Relaxed surfaces of SrPd4Si2 (Cmmm)

Miller indices refer to the conventional cell with roughly a = 4.2 Å, b = 13.5 Å, c = 4.2 Å. A slab's termination, or an adsorbate's site, needn't be the most stable one. Unless it was free, the lattice is the bulk crystal's, which may come from another functional.

A (010) slab (16 Pd, 8 Si and 4 Sr atoms), relaxed in r2SCAN:
28
Lattice="6.0155 0 0 0.0181 6.0155 0 0 0 28.8796" pbc="T T F"
Sr 0 0 7.88
Si 3.008 0 9.073
Si 0.009 3.008 9.073
Pd 1.528 1.524 10.106
Pd 4.438 1.582 10.103
Pd 1.596 4.433 10.103
Pd 4.506 4.492 10.106
Pd 0 0 11.928
Pd 3.008 0 11.994
Pd 0.009 3.008 11.994
Pd 3.017 3.008 12.048
Si 4.539 1.481 13.081
Si 1.495 4.534 13.081
Sr 1.51 1.505 14.44
Sr 4.524 4.51 14.44
Si 4.539 1.481 15.799
Si 1.495 4.534 15.799
Pd 3.017 3.008 16.832
Pd 3.008 0 16.885
Pd 0.009 3.008 16.885
Pd 0 0 16.952
Pd 1.528 1.524 18.773
Pd 4.438 1.582 18.776
Pd 1.596 4.433 18.776
Pd 4.506 4.492 18.773
Si 3.008 0 19.807
Si 0.009 3.008 19.807
Sr 0 0 20.999

A (010) slab (8 Pd, 4 Si and 2 Sr atoms), relaxed in r2SCAN with the first 5 atoms held:
14
Lattice="4.2472 0 0 0 4.26 0 0 0 27.5737" pbc="T T F"
Pd 0 0 12.036
Pd 2.124 2.13 12.008
Si 2.124 0 13.134
Sr 0 2.13 14.44
Si 2.124 0 15.746
Sr 0 0 7.791
Si 2.124 2.13 9
Pd 2.124 0 10.13
Pd 0 2.13 10.107
Pd 2.124 2.13 16.842
Pd 0 0 16.861
Pd 2.124 0 18.735
Pd 0 2.13 18.743
Si 2.124 2.13 19.66

A (130) slab (16 Pd, 8 Si and 4 Sr atoms), relaxed in r2SCAN:
28
Lattice="4.2472 0 0 0 9.2875 0 0 0 27.5111" pbc="T T F"
Pd 2.124 1.387 7.923
Si 2.124 8.472 8.582
Sr 0 5.926 8.959
Pd 0 2.687 9.057
Pd 0 9.16 9.287
Si 2.124 3.48 9.749
Pd 2.124 1.184 10.619
Pd 2.124 7.617 10.81
Si 2.124 5.309 11.475
Pd 0 8.97 12.114
Sr 0 2.93 12.202
Pd 0 6.124 12.278
Si 2.124 0.475 12.853
Pd 2.124 7.502 13.673
Pd 2.124 4.717 13.838
Si 2.124 2.456 14.658
Pd 0 6.095 15.233
Sr 0 0.001 15.309
Pd 0 3.249 15.397
Si 2.124 6.91 16.036
Pd 2.124 4.601 16.701
Pd 2.124 1.748 16.892
Si 2.124 8.739 17.762
Pd 0 3.058 18.224
Pd 0 0.244 18.455
Sr 0 6.293 18.552
Si 2.124 3.746 18.929
Pd 2.124 1.544 19.588

A (041) slab (16 Pd, 8 Si and 4 Sr atoms), relaxed in r2SCAN:
28
Lattice="4.26 0 0 -2.13 10.8434 0 0 0 24.8326" pbc="T T F"
Pd 0 2.787 7.893
Pd 2.13 10.789 8.105
Si 0 5.02 8.272
Sr 2.13 7.536 8.291
Si 0 10.009 8.765
Pd 2.13 4.36 9.032
Pd 2.13 1.542 9.07
Pd 0 6.142 10.361
Pd 0 3.376 10.611
Si 0 8.49 10.699
Sr 0 0.099 11.114
Si 2.13 2.623 11.209
Pd 2.13 7.722 11.597
Pd 2.13 4.914 11.866
Pd 0 9.257 12.966
Pd 0 6.449 13.236
Si 2.13 0.705 13.623
Sr 0 3.228 13.718
Si 2.13 5.68 14.133
Pd 2.13 10.795 14.222
Pd 2.13 8.028 14.471
Pd 2.13 1.785 15.763
Pd 0 9.811 15.801
Si 2.13 4.161 16.068
Sr 0 6.634 16.542
Si 2.13 9.151 16.56
Pd 0 3.382 16.728
Pd 0 0.541 16.94

A (110) slab (32 Pd, 16 Si and 8 Sr atoms), relaxed in r2SCAN:
56
Lattice="7.0684 0 0 0 8.4944 0 0 0 31.648" pbc="T T F"
Sr 0.048 0 7.743
Pd 2.383 2.131 8.648
Pd 2.383 6.363 8.648
Pd 4.148 0 9.04
Pd 4.099 4.247 9.178
Si 5.159 2.144 9.294
Si 5.159 6.35 9.294
Si 0.527 2.171 10.056
Si 0.527 6.323 10.056
Pd 1.605 0 10.391
Pd 1.612 4.247 10.466
Pd 3.492 2.096 11.099
Pd 3.492 6.399 11.099
Sr 5.788 0 11.754
Sr 5.778 4.247 11.768
Pd 1.016 2.104 12.453
Pd 1.016 6.391 12.453
Pd 2.847 0 13.05
Pd 2.837 4.247 13.056
Si 3.906 2.128 13.426
Si 3.906 6.366 13.426
Si 6.41 2.124 14.196
Si 6.41 6.37 14.196
Pd 0.374 0 14.518
Pd 0.375 4.247 14.507
Pd 2.173 2.122 15.076
Pd 2.173 6.373 15.076
Sr 4.5 0 15.819
Sr 4.502 4.247 15.83
Pd 6.829 2.125 16.572
Pd 6.829 6.369 16.572
Pd 1.558 0 17.141
Pd 1.56 4.247 17.13
Si 2.592 2.123 17.452
Si 2.592 6.372 17.452
Si 5.096 2.119 18.222
Si 5.096 6.376 18.222
Pd 6.165 0 18.592
Pd 6.155 4.247 18.598
Pd 0.917 2.143 19.195
Pd 0.917 6.351 19.195
Sr 3.224 0 19.88
Sr 3.213 4.247 19.894
Pd 5.509 2.152 20.549
Pd 5.509 6.343 20.549
Pd 0.322 0 21.182
Pd 0.329 4.247 21.257
Si 1.406 2.076 21.592
Si 1.406 6.418 21.592
Si 3.842 2.103 22.354
Si 3.842 6.392 22.354
Pd 4.903 0 22.47
Pd 4.854 4.247 22.608
Pd 6.619 2.116 23
Pd 6.619 6.378 23
Sr 1.886 4.247 23.905
